Relaxed point defects in Cu3P2K3 (R-3m)

Each is one defect in a periodic cell, named by the atoms that it adds and removes. Nearby atoms may have rearranged, and its site needn't be the most stable one. Unless it was free, the lattice is the bulk crystal's, which may come from another functional.

Si in place of one P atom (Cu18K18P11Si, charge -1), relaxed in r2SCAN:
48
Lattice="-2.8367 -8.189 6.637 -8.5102 1.6378 6.637 -8.5102 -1.6378 -6.637" pbc="T T T"
K -8.505 -1.631 -4.885
K -11.339 -3.258 -3.288
K -8.511 -4.941 -1.832
Si -8.508 -1.638 -1.551
P -11.35 -6.561 -1.503
P -14.183 -1.641 -1.527
Cu -9.913 -7.374 -0.003
Cu -11.359 -4.921 0.023
Cu -5.661 -4.911 0.013
Cu -12.776 -2.46 0.021
Cu -9.946 -2.463 0.018
Cu -7.069 -2.475 0.021
Cu -4.246 -2.467 0.011
P -8.48 -8.188 1.508
P -11.388 -3.3 1.561
P -5.616 -3.302 1.573
K -8.507 -4.882 1.786
K -11.307 -0.018 1.801
K -5.691 -0.031 1.795
K -14.184 -4.919 1.852
K -11.332 -6.566 3.342
K -5.643 -6.534 3.277
K -14.19 -1.626 3.336
K -8.505 -1.648 3.256
K -14.199 -8.181 4.801
K -8.483 -8.184 4.797
K -11.357 -3.281 4.824
K -5.666 -3.282 4.832
P -14.166 -4.914 5.126
P -8.526 -4.916 5.092
P -11.343 -0.007 5.115
Cu -17.008 -8.188 6.625
Cu -5.68 -8.188 6.628
Cu -15.58 -5.737 6.631
Cu -12.741 -5.74 6.646
Cu -9.93 -5.727 6.643
Cu -7.109 -5.722 6.623
Cu -4.269 -5.728 6.639
Cu -8.506 -3.28 6.613
Cu -9.912 -0.825 6.622
Cu -7.082 -0.826 6.626
Cu -11.339 -8.172 6.667
P -5.699 -6.547 8.144
P -8.492 -1.653 8.14
P -11.323 -6.495 8.213
K -11.321 -3.249 8.482
K -8.525 -4.942 9.939
K -11.351 -6.561 11.457

Si in place of one P atom (Cu18K18P11Si, charge +1), relaxed in r2SCAN:
48
Lattice="-2.8367 -8.189 6.637 -8.5102 1.6378 6.637 -8.5102 -1.6378 -6.637" pbc="T T T"
K -8.518 -1.641 -4.912
K -8.54 -4.968 -1.797
P -14.276 -1.619 -1.562
P -11.393 -6.631 -1.532
Si -8.382 -1.583 -1.523
Cu -9.96 -7.379 0.013
Cu -11.364 -5.023 -0.019
Cu -15.609 -2.46 0.018
Cu -4.248 -2.481 -0.027
Cu -12.92 -2.396 0.007
Cu -2.842 -0.012 -0.001
Cu -7.063 -2.572 0.072
Cu -9.537 -2.236 0.312
P -11.279 -3.21 1.23
P -8.508 -8.189 1.496
P -5.582 -3.329 1.549
K -8.508 -4.95 1.845
K -14.165 -4.925 1.818
K -11.367 0.036 1.847
K -5.713 -0.03 1.791
K -2.888 -1.668 3.249
K -11.377 -6.613 3.324
K -5.593 -6.498 3.283
K -14.24 -1.647 3.322
K -8.446 -1.608 3.453
K -11.348 -3.28 4.719
K -14.232 -8.216 4.84
K -8.409 -8.142 4.791
K -5.677 -3.286 4.825
P -14.175 -4.926 5.092
P -8.512 -4.893 5.108
P -11.332 -0.022 5.116
Cu -17.047 -8.188 6.62
Cu -15.582 -5.737 6.63
Cu -12.771 -5.717 6.635
Cu -9.925 -5.737 6.604
Cu -14.158 -3.316 6.643
Cu -9.919 -0.841 6.641
Cu -11.412 -8.111 6.677
Cu -7.122 -5.723 6.663
Cu -4.292 -5.75 6.664
Cu -8.521 -3.286 6.659
P -5.709 -6.578 8.17
P -11.332 -6.47 8.175
P -8.499 -1.643 8.174
K -11.292 -3.271 8.457
K -8.517 -4.951 9.941
K -11.389 -6.552 11.431

Si in place of one P atom (Cu18K18P11Si, charge +3), relaxed in r2SCAN:
48
Lattice="-2.8367 -8.189 6.637 -8.5102 1.6378 6.637 -8.5102 -1.6378 -6.637" pbc="T T T"
K -8.503 -1.658 -4.933
K -8.61 -4.987 -1.847
Si -8.546 -1.707 -1.555
P -14.245 -1.642 -1.575
Cu -12.736 -7.411 -0.001
Cu -9.998 -7.414 0.001
Cu -11.385 -5.079 0.006
Cu -5.745 -4.922 -0.04
Cu -12.876 -2.461 -0.024
Cu -4.017 -2.37 0.049
Cu -14.234 -0.06 0.001
Cu -9.784 -2.485 0.215
Cu -7.295 -2.496 0.198
Cu -8.509 -0.335 0.241
P -5.579 -3.216 1.343
P -11.415 -3.352 1.391
P -8.55 -8.227 1.493
K -14.217 -4.932 1.796
K -11.382 -0.015 1.821
K -5.644 0.039 1.821
K -8.526 -5.002 1.859
K -2.822 -1.599 3.243
K -11.405 -6.587 3.319
K -16.93 -6.527 3.349
K -14.196 -1.664 3.283
K -5.718 -6.534 3.386
K -8.482 -1.705 3.485
K -5.577 -3.244 4.724
K -11.357 -3.302 4.791
K -14.249 -8.182 4.865
K -8.483 -8.166 4.867
P -2.865 -5.004 5.049
P -14.323 -4.886 5.058
P -8.366 -4.831 5.071
P -11.259 0.052 5.054
Cu -5.596 -8.162 6.603
Cu -7.032 -5.726 6.636
Cu -8.45 -3.215 6.614
Cu -9.906 -0.807 6.611
Cu -7.112 -0.85 6.597
Cu -15.637 -5.728 6.666
Cu -12.998 -5.575 6.68
Cu -9.666 -5.55 6.697
P -11.331 -6.525 7.719
P -5.64 -6.56 8.164
P -8.522 -1.617 8.154
K -11.319 -3.284 8.433
K -11.312 -6.55 11.252

Si in place of one P atom (Cu18K18P11Si, atomic moments summing to 0.6 μB), relaxed in r2SCAN:
48
Lattice="-2.8367 -8.189 6.637 -8.5102 1.6378 6.637 -8.5102 -1.6378 -6.637" pbc="T T T"
K -8.507 -1.63 -4.917
K -8.527 -4.957 -1.828
Si -8.423 -1.599 -1.563
P -11.368 -6.574 -1.518
P -14.208 -1.64 -1.545
Cu -9.932 -7.371 -0.004
Cu -11.345 -4.945 0.008
Cu -4.251 -2.477 0.001
Cu -12.806 -2.439 0.003
Cu -14.182 -0.005 -0.018
Cu -2.843 -0.007 0.001
Cu -7.112 -2.56 0.061
Cu -9.693 -2.323 0.216
P -11.318 -3.25 1.445
P -8.496 -8.192 1.498
P -5.615 -3.308 1.559
K -14.159 -4.913 1.825
K -8.512 -4.942 1.829
K -11.358 0.014 1.842
K -5.706 -0.026 1.792
K -11.353 -6.582 3.319
K -5.611 -6.509 3.274
K -14.212 -1.645 3.314
K -2.866 -1.64 3.298
K -8.479 -1.634 3.372
K -14.217 -8.192 4.814
K -8.447 -8.163 4.794
K -11.356 -3.286 4.766
K -5.677 -3.287 4.828
P -14.176 -4.915 5.106
P -8.525 -4.909 5.107
P -11.343 -0.019 5.125
Cu -15.589 -5.736 6.623
Cu -12.764 -5.73 6.638
Cu -9.94 -5.729 6.625
Cu -7.115 -5.723 6.643
Cu -4.288 -5.737 6.63
Cu -14.174 -3.286 6.641
Cu -8.51 -3.277 6.633
Cu -9.908 -0.837 6.629
Cu -7.083 -0.824 6.632
Cu -11.436 -8.173 6.697
P -5.699 -6.555 8.153
P -11.336 -6.496 8.186
P -8.485 -1.645 8.155
K -11.308 -3.259 8.463
K -8.52 -4.951 9.935
K -11.366 -6.561 11.441

Si in place of one P atom (Cu18K18P11Si, charge +2, atomic moments summing to 0.5 μB), relaxed in r2SCAN:
48
Lattice="-2.8367 -8.189 6.637 -8.5102 1.6378 6.637 -8.5102 -1.6378 -6.637" pbc="T T T"
K -8.509 -1.647 -4.952
K -8.603 -4.989 -1.87
P -11.361 -6.634 -1.57
Si -8.522 -1.718 -1.577
P -14.215 -1.63 -1.544
Cu -5.743 -4.849 -0.062
Cu -9.951 -7.407 -0.016
Cu -11.354 -5.01 -0.037
Cu -12.825 -2.452 -0.002
Cu -4.156 -2.43 -0.001
Cu -14.206 -0.021 0.008
Cu -2.806 -0.005 -0.018
Cu -7.222 -2.514 0.149
Cu -9.798 -2.495 0.185
Cu -8.516 -0.36 0.241
P -11.391 -3.349 1.445
P -8.528 -8.201 1.515
P -5.606 -3.248 1.472
K -8.513 -4.983 1.837
K -14.206 -4.931 1.794
K -11.38 -0.017 1.843
K -5.65 0.026 1.831
K -2.839 -1.617 3.222
K -11.378 -6.573 3.271
K -16.937 -6.526 3.346
K -14.192 -1.668 3.266
K -5.718 -6.514 3.384
K -8.478 -1.732 3.469
K -8.485 -8.169 4.843
K -11.361 -3.304 4.789
K -5.587 -3.248 4.778
K -14.219 -8.174 4.855
P -14.306 -4.854 5.07
P -8.395 -4.842 5.064
P -11.3 0.008 5.078
Cu -4.248 -5.756 6.626
Cu -7.051 -5.724 6.63
Cu -8.471 -3.222 6.605
Cu -9.907 -0.817 6.612
Cu -7.095 -0.834 6.617
Cu -15.63 -5.723 6.654
Cu -12.987 -5.569 6.689
Cu -9.701 -5.567 6.684
P -11.342 -6.552 7.747
P -5.656 -6.563 8.154
P -8.512 -1.626 8.154
K -11.323 -3.278 8.438
K -11.335 -6.568 11.277
